Relaxed structures from a DFT study of the etch step (*Si)(*SiH)2SiH + H2(g) → (*SiH)2SiH2 + *SiH (H2 breaking the Si-Si back bond) on Si(110), with one H on each top Si atom

They can include metastable forms, forms that only their symmetry keeps from distorting, and reference structures, such as a clean host or a free molecule. Many lattices were held, and may come from another functional. Learned potentials proposed many of the starting structures, and made any amorphous part.

A slab (26 H and 60 Si atoms), relaxed in r2SCAN+rVV10 with the first 24 atoms held:
86
Lattice="11.531 0 0 0 10.8715 0 0 0 27.5" pbc="T T F"
H 0 0.874 6
H 3.844 0.874 6
H 7.687 0.874 6
H 1.922 3.203 6
H 5.766 3.203 6
H 9.609 3.203 6
H 0 6.309 6
H 3.844 6.309 6
H 7.687 6.309 6
H 1.922 8.639 6
H 5.766 8.639 6
H 9.609 8.639 6
Si 0 0 7.214
Si 3.844 0 7.214
Si 7.687 0 7.214
Si 1.922 4.077 7.214
Si 5.766 4.077 7.214
Si 9.609 4.077 7.214
Si 0 5.436 7.214
Si 3.844 5.436 7.214
Si 7.687 5.436 7.214
Si 1.922 9.513 7.214
Si 5.766 9.513 7.214
Si 9.609 9.513 7.214
Si 0 1.361 9.125
Si 3.843 1.36 9.125
Si 7.687 1.36 9.125
Si 1.922 2.718 9.126
Si 5.765 2.717 9.124
Si 9.609 2.718 9.126
Si 0 6.795 9.125
Si 3.844 6.796 9.125
Si 7.687 6.796 9.126
Si 1.922 8.153 9.126
Si 5.766 8.153 9.125
Si 9.61 8.153 9.126
Si 0 0.001 11.041
Si 3.844 0 11.041
Si 7.687 0 11.041
Si 1.922 4.078 11.042
Si 5.766 4.078 11.041
Si 9.609 4.078 11.042
Si 0 5.435 11.042
Si 3.844 5.437 11.042
Si 7.687 5.437 11.043
Si 1.922 9.514 11.042
Si 5.766 9.514 11.043
Si 9.61 9.514 11.042
Si 0 1.361 12.958
Si 3.844 1.36 12.958
Si 7.687 1.36 12.958
Si 1.922 2.718 12.959
Si 5.766 2.718 12.958
Si 9.609 2.718 12.958
Si 0 6.797 12.958
Si 3.844 6.797 12.96
Si 7.687 6.797 12.96
Si 1.921 8.155 12.959
Si 5.766 8.156 12.963
Si 9.61 8.155 12.959
Si 1.922 4.086 14.867
Si 5.766 4.088 14.863
Si 9.61 4.086 14.866
Si 0.001 5.428 14.865
Si 3.844 5.428 14.867
Si 7.689 5.427 14.867
Si 1.921 9.523 14.867
Si 5.766 9.526 14.87
Si 9.61 9.523 14.867
Si 0 10.865 14.866
Si 3.842 10.865 14.867
Si 7.689 10.865 14.867
H 0 0.864 16.08
H 3.84 0.869 16.078
H 7.692 0.869 16.078
H 1.922 3.216 16.082
H 5.766 3.212 16.075
H 9.61 3.216 16.081
H 0 6.299 16.08
H 3.845 6.296 16.084
H 7.686 6.294 16.085
H 1.921 8.652 16.081
H 5.766 8.655 16.085
H 9.611 8.652 16.081
H 5.754 1.546 18.02
H 5.761 1.494 18.762

A slab (26 H and 60 Si atoms), relaxed in r2SCAN+rVV10 with the first 24 atoms held:
86
Lattice="11.531 0 0 0 10.8715 0 0 0 27.5" pbc="T T F"
H 0 0.874 6
H 3.844 0.874 6
H 7.687 0.874 6
H 1.922 3.203 6
H 5.766 3.203 6
H 9.609 3.203 6
H 0 6.309 6
H 3.844 6.309 6
H 7.687 6.309 6
H 1.922 8.639 6
H 5.766 8.639 6
H 9.609 8.639 6
Si 0 0 7.214
Si 3.844 0 7.214
Si 7.687 0 7.214
Si 1.922 4.077 7.214
Si 5.766 4.077 7.214
Si 9.609 4.077 7.214
Si 0 5.436 7.214
Si 3.844 5.436 7.214
Si 7.687 5.436 7.214
Si 1.922 9.513 7.214
Si 5.766 9.513 7.214
Si 9.609 9.513 7.214
Si 0 1.36 9.125
Si 3.844 1.36 9.125
Si 7.687 1.36 9.126
Si 1.921 2.717 9.126
Si 5.766 2.717 9.125
Si 9.609 2.717 9.126
Si -0.001 6.796 9.125
Si 3.844 6.796 9.126
Si 7.687 6.796 9.126
Si 1.921 8.153 9.126
Si 5.766 8.154 9.125
Si 9.609 8.154 9.126
Si -0.001 -0.001 11.042
Si 3.843 0 11.042
Si 7.686 0 11.043
Si 1.92 4.078 11.042
Si 5.764 4.078 11.043
Si 9.608 4.078 11.042
Si 3.843 5.435 11.042
Si 7.686 5.436 11.042
Si 11.529 5.436 11.042
Si 1.921 9.514 11.042
Si 5.765 9.514 11.043
Si 9.608 9.513 11.043
Si 3.842 1.36 12.96
Si 7.685 1.36 12.96
Si 11.529 1.36 12.959
Si 1.92 2.718 12.958
Si 5.764 2.718 12.961
Si 9.607 2.718 12.959
Si 3.842 6.796 12.959
Si 7.685 6.795 12.96
Si 11.529 6.795 12.959
Si 1.92 8.153 12.958
Si 5.764 8.154 12.961
Si 9.607 8.153 12.96
Si 1.919 4.085 14.866
Si 5.764 4.086 14.868
Si 9.608 4.085 14.868
Si 3.841 5.426 14.867
Si 7.686 5.427 14.868
Si 11.529 5.426 14.867
Si 1.919 9.521 14.866
Si 5.763 9.522 14.868
Si 9.607 9.521 14.868
Si 3.84 10.862 14.866
Si 7.685 10.862 14.867
Si 11.528 10.863 14.866
H 3.84 0.862 16.081
H 7.686 0.862 16.082
H 11.529 0.862 16.081
H 1.919 3.213 16.08
H 5.763 3.215 16.083
H 9.608 3.214 16.082
H -0.001 6.298 16.081
H 3.84 6.297 16.081
H 7.686 6.298 16.082
H 1.918 8.649 16.08
H 9.607 8.65 16.082
H 5.764 8.651 16.083
H 5.188 7.275 21.571
H 4.764 7.885 21.556

A slab (26 H and 60 Si atoms), relaxed in r2SCAN+rVV10 with the first 24 atoms held:
86
Lattice="11.531 0 0 0 10.8715 0 0 0 27.5" pbc="T T F"
H 0 0.874 6
H 3.844 0.874 6
H 7.687 0.874 6
H 1.922 3.203 6
H 5.766 3.203 6
H 9.609 3.203 6
H 0 6.309 6
H 3.844 6.309 6
H 7.687 6.309 6
H 1.922 8.639 6
H 5.766 8.639 6
H 9.609 8.639 6
Si 0 0 7.214
Si 3.844 0 7.214
Si 7.687 0 7.214
Si 1.922 4.077 7.214
Si 5.766 4.077 7.214
Si 9.609 4.077 7.214
Si 0 5.436 7.214
Si 3.844 5.436 7.214
Si 7.687 5.436 7.214
Si 1.922 9.513 7.214
Si 5.766 9.513 7.214
Si 9.609 9.513 7.214
Si 0 1.359 9.126
Si 3.843 1.361 9.125
Si 7.687 1.36 9.125
Si 1.921 2.717 9.126
Si 5.765 2.718 9.125
Si 9.609 2.717 9.126
Si 0 6.796 9.125
Si 3.844 6.797 9.126
Si 7.687 6.797 9.125
Si 1.921 8.153 9.126
Si 5.765 8.154 9.125
Si 9.609 8.154 9.126
Si 3.842 0 11.041
Si 7.686 0 11.042
Si 11.53 0 11.043
Si 1.92 4.079 11.041
Si 5.764 4.079 11.041
Si 9.608 4.078 11.042
Si 3.842 5.436 11.043
Si 7.686 5.436 11.042
Si 11.529 5.437 11.042
Si 1.921 9.513 11.043
Si 5.764 9.514 11.042
Si 9.608 9.514 11.042
Si 3.841 1.362 12.957
Si 7.685 1.36 12.959
Si 11.529 1.361 12.959
Si 1.918 2.719 12.957
Si 5.764 2.719 12.959
Si 9.607 2.718 12.959
Si 3.842 6.794 12.963
Si 7.685 6.796 12.959
Si 11.528 6.797 12.959
Si 1.92 8.153 12.96
Si 5.763 8.154 12.961
Si 9.606 8.154 12.959
Si 1.917 4.085 14.865
Si 5.765 4.084 14.868
Si 9.607 4.086 14.867
Si 3.841 5.423 14.871
Si 7.685 5.427 14.866
Si 11.528 5.428 14.866
Si 1.918 9.523 14.867
Si 5.762 9.524 14.868
Si 9.606 9.523 14.867
Si 3.839 10.864 14.864
Si 7.684 10.864 14.867
Si 11.527 10.865 14.867
H 3.84 0.867 16.078
H 7.685 0.864 16.081
H 11.528 0.864 16.082
H 1.91 3.208 16.075
H 5.77 3.209 16.079
H 9.607 3.215 16.082
H 3.84 6.294 16.086
H 7.687 6.301 16.079
H 11.528 6.299 16.08
H 1.92 8.655 16.084
H 5.761 8.653 16.083
H 9.607 8.651 16.082
H 3.768 2.606 18.108
H 3.834 3.056 18.697

A slab (26 H and 60 Si atoms), relaxed in r2SCAN+rVV10 with the first 24 atoms held:
86
Lattice="11.531 0 0 0 10.8715 0 0 0 27.5" pbc="T T F"
H 0 0.874 6
H 3.844 0.874 6
H 7.687 0.874 6
H 1.922 3.203 6
H 5.766 3.203 6
H 9.609 3.203 6
H 0 6.31 6
H 3.844 6.31 6
H 7.687 6.31 6
H 1.922 8.639 6
H 5.766 8.639 6
H 9.609 8.639 6
Si 0 0 7.214
Si 3.844 0 7.214
Si 7.687 0 7.214
Si 1.922 4.077 7.214
Si 5.766 4.077 7.214
Si 9.609 4.077 7.214
Si 0 5.436 7.214
Si 3.844 5.436 7.214
Si 7.687 5.436 7.214
Si 1.922 9.513 7.214
Si 5.766 9.513 7.214
Si 9.609 9.513 7.214
Si 0 1.36 9.127
Si 3.84 1.359 9.124
Si 7.691 1.359 9.124
Si 1.921 2.72 9.128
Si 5.766 2.71 9.111
Si 9.61 2.72 9.128
Si 0 6.792 9.127
Si 3.842 6.796 9.131
Si 7.689 6.796 9.131
Si 1.918 8.153 9.128
Si 5.765 8.15 9.122
Si 9.613 8.153 9.127
Si 1.924 4.082 11.045
Si 5.765 4.079 11.01
Si 9.607 4.082 11.045
Si 1.914 9.509 11.048
Si 5.766 9.512 11.035
Si 9.618 9.508 11.047
Si 3.838 10.859 11.032
Si 7.694 10.859 11.032
Si 0 0.011 11.052
Si 0 5.438 11.05
Si 3.846 5.436 11.052
Si 7.685 5.436 11.052
Si 3.834 1.341 12.948
Si 7.696 1.339 12.947
Si 5.766 2.664 12.868
Si -0.001 1.391 12.964
Si 1.939 2.731 12.966
Si 9.591 2.73 12.966
Si 0 6.788 12.977
Si 3.857 6.792 12.976
Si 7.674 6.791 12.976
Si 1.925 8.148 12.968
Si 9.606 8.147 12.968
Si 5.766 8.162 12.955
H 5.766 3.55 14.067
Si 0 0.015 14.857
Si 1.959 4.087 14.884
Si 9.571 4.087 14.885
Si -0.001 5.396 14.873
Si 1.912 9.536 14.867
Si 5.765 9.519 14.867
Si 9.619 9.535 14.867
Si 3.844 10.862 14.869
Si 7.686 10.861 14.868
Si 3.742 5.628 15.021
Si 7.788 5.626 15.02
H 3.226 6.673 15.96
H 8.304 6.671 15.959
H 0 0.872 16.081
H 3.851 0.878 16.072
H 7.677 0.877 16.071
H 1.946 3.205 16.09
H 9.585 3.204 16.091
Si 5.764 4.966 16.057
H -0.001 6.268 16.087
H 5.764 8.633 16.073
H 1.882 8.696 16.1
H 9.65 8.696 16.101
H 5.764 3.513 16.37
H 5.765 5.687 17.364
